Relaxed structures: P63/m Si3N4(0001) on Fm-3m Ar(111)

1 cell of Si3N4(0001) on 4 of Ar(111), with [2-1-10] along [10-1]; the film is strained by −3.6% and −3.6% in the plane and +2.0% along its normal. The learned potential PET-MAD placed the film on the substrate, for up to three pairs of terminations. DFT then relaxed up to 6 Å on each side of the interface, with the rest of the substrate held and the rest of the film rigid, and the same atoms of each slab alone.

The interface (28 Ar, 52 N and 39 Si atoms), relaxed in r2SCAN+rVV10:
119
Lattice="7.3206 0 0 -3.6603 6.3399 0 0 0 53.76" pbc="T T F"
Ar 1.796 3.157 6.989
Ar 5.456 3.157 6.989
Ar -0.034 6.327 6.989
Ar 3.626 6.327 6.989
Ar 1.788 1.038 10.078
Ar 5.448 1.038 10.078
Ar -0.043 4.208 10.078
Ar 3.618 4.208 10.078
Ar 0 2.113 13.218
Ar 3.66 2.113 13.218
Ar -1.83 5.283 13.218
Ar 1.83 5.283 13.218
Ar 0 0 16.206
Ar 3.66 0 16.206
Ar -1.83 3.17 16.206
Ar 1.83 3.17 16.206
Ar 1.83 1.057 19.195
Ar 5.49 1.057 19.195
Ar 0 4.227 19.195
Ar 3.66 4.227 19.195
Ar 0.245 2.345 22.289
Ar 3.913 2.325 22.335
Ar -1.605 5.513 22.311
Ar 2.065 5.51 22.378
Ar 1.225 0.927 25.497
Ar 3.22 3.982 25.536
Ar -0.411 4.165 25.462
Ar 4.995 0.92 25.641
N -2.283 5.223 28.365
N 2.868 1.294 28.626
N -0.943 2.726 28.625
N 2.204 5.311 28.625
Si 5.042 3.566 28.874
Si 3.599 6.049 28.873
Si -0.851 6.057 28.875
Si 2.744 2.118 30.088
Si -0.167 2.422 30.088
N 1.377 3.111 30.131
Si 1.552 4.792 30.088
N 0.162 0.736 30.189
N 4.041 3.245 30.19
N -0.073 5.351 30.19
N 2.815 1.235 31.623
N -0.966 2.803 31.622
N 2.281 5.294 31.622
Si 4.836 3.549 31.69
N -2.284 5.223 31.697
Si -0.734 5.886 31.689
Si 3.688 6.235 31.689
N 0.027 0.793 33.143
Si 2.709 2.076 33.124
Si -0.184 2.475 33.122
N 1.378 3.111 33.124
N 4.061 3.099 33.145
Si 1.606 4.782 33.123
N 0.044 5.439 33.144
N 2.75 1.199 34.617
N -0.963 2.878 34.615
Si 4.804 3.554 34.617
N -2.284 5.224 34.616
N 2.346 5.256 34.614
Si -0.722 5.855 34.615
Si -3.611 6.262 34.614
N 0.007 0.796 36.095
Si 2.706 2.073 36.098
Si -0.184 2.48 36.096
N 1.379 3.11 36.096
N 4.069 3.08 36.098
Si 1.611 4.779 36.095
N 0.056 5.455 36.096
N 2.75 1.199 37.578
N -0.963 2.878 37.576
Si 4.804 3.554 37.579
N -2.284 5.224 37.578
N 2.346 5.256 37.575
Si -0.722 5.855 37.577
Si -3.611 6.262 37.575
N 0.007 0.796 39.056
Si 2.706 2.073 39.059
Si -0.184 2.48 39.057
N 1.379 3.11 39.058
N 4.069 3.08 39.059
Si 1.611 4.779 39.056
N 0.056 5.455 39.057
N 2.75 1.199 40.54
N -0.963 2.878 40.537
Si 4.804 3.554 40.54
N -2.284 5.224 40.539
N 2.346 5.256 40.537
Si -0.722 5.855 40.538
Si -3.611 6.262 40.536
N 0.026 0.794 42.004
Si 2.709 2.077 42.026
Si -0.183 2.476 42.025
N 1.379 3.112 42.027
N 4.06 3.099 42.007
Si 1.606 4.781 42.024
N 0.044 5.437 42.005
N -2.285 5.224 43.45
N 2.826 1.236 43.525
N -0.969 2.795 43.524
Si 4.836 3.547 43.458
N 2.274 5.303 43.523
Si -0.732 5.888 43.455
Si 3.684 6.237 43.455
N 0.173 0.737 44.955
N 1.378 3.111 44.987
N 4.033 3.258 44.957
N -0.081 5.338 44.956
Si 2.743 2.12 45.056
Si -0.162 2.424 45.056
Si 1.55 4.789 45.054
Si 5.058 3.567 46.257
Si 3.588 6.035 46.255
Si -0.856 6.071 46.258
N 2.86 1.305 46.52
N -0.926 2.735 46.518
N 2.194 5.301 46.52
N -2.286 5.226 46.771

The strained slab of P63/m Si3N4(0001) alone (52 N and 39 Si atoms), relaxed in r2SCAN+rVV10:
91
Lattice="7.3206 0 0 -3.6603 6.3399 0 0 0 32" pbc="T T F"
N -2.283 5.226 6.786
N 2.863 1.297 7.051
N -0.938 2.735 7.051
N 2.208 5.307 7.051
Si 5.045 3.57 7.304
Si 3.6 6.048 7.303
Si -0.852 6.06 7.303
Si 2.745 2.12 8.514
Si -0.164 2.425 8.514
Si 1.553 4.792 8.514
N 0.162 0.738 8.615
N 1.378 3.113 8.563
N 4.043 3.246 8.617
N -0.071 5.353 8.616
N 2.816 1.237 10.048
N -0.965 2.805 10.048
N 2.283 5.296 10.047
Si 4.837 3.551 10.116
N -2.283 5.225 10.121
Si -0.732 5.888 10.115
Si 3.689 6.237 10.114
Si 2.711 2.077 11.549
Si -0.182 2.476 11.547
N 1.379 3.112 11.549
Si 1.608 4.783 11.547
N 0.029 0.795 11.568
N 4.062 3.101 11.57
N 0.045 5.439 11.569
N 2.752 1.2 13.041
N -0.961 2.88 13.039
Si 4.805 3.555 13.041
N -2.282 5.225 13.04
N 2.348 5.257 13.038
Si -0.72 5.856 13.039
Si -3.609 6.263 13.038
N 0.009 0.797 14.518
Si 2.708 2.075 14.521
Si -0.182 2.481 14.52
N 1.38 3.112 14.52
N 4.071 3.081 14.521
Si 1.613 4.78 14.518
N 0.058 5.456 14.52
N 2.752 1.2 16.002
N -0.961 2.88 16
Si 4.805 3.555 16.002
N -2.282 5.225 16.001
N 2.348 5.257 15.999
Si -0.72 5.856 16
Si -3.609 6.263 15.999
N 0.009 0.797 17.48
Si 2.708 2.075 17.483
Si -0.182 2.481 17.481
N 1.38 3.112 17.481
N 4.071 3.081 17.483
Si 1.613 4.78 17.48
N 0.058 5.456 17.481
N 2.752 1.2 18.963
N -0.961 2.88 18.961
Si 4.805 3.555 18.963
N -2.282 5.225 18.962
N 2.348 5.257 18.96
Si -0.72 5.856 18.962
Si -3.609 6.263 18.96
N 0.028 0.795 20.428
Si 2.711 2.078 20.45
Si -0.181 2.477 20.448
N 4.062 3.1 20.43
Si 1.608 4.782 20.447
N 0.045 5.438 20.429
N 1.38 3.113 20.45
N 2.828 1.238 21.948
N -0.967 2.796 21.948
Si 4.838 3.548 21.881
N -2.283 5.226 21.874
N 2.276 5.304 21.947
Si -0.73 5.89 21.879
Si 3.686 6.239 21.878
N 0.175 0.738 23.379
N 1.38 3.112 23.411
N 4.035 3.259 23.381
N -0.079 5.339 23.379
Si 2.745 2.121 23.48
Si -0.16 2.426 23.479
Si 1.551 4.79 23.478
Si 5.06 3.568 24.68
Si 3.59 6.037 24.679
Si -0.854 6.072 24.682
N 2.862 1.306 24.944
N -0.924 2.736 24.942
N 2.196 5.302 24.943
N -2.284 5.227 25.194
